Relaxed crystal structures

SrPbO2 (P21/c), relaxed in r2SCAN:
{"group": "P2_1/c", "cell": {"a": 7.672, "b": 7.321, "c": 6.367, "beta": 127.03}, "sites": [["Pb", "4e", 0.2536, 0.375, 0.2705], ["Sr", "4e", 0.2452, 0.8801, 0.2612], ["O", "4e", 0.4626, 0.1687, 0.2576], ["O", "4e", 0.0228, 0.1666, 0.2161]]}
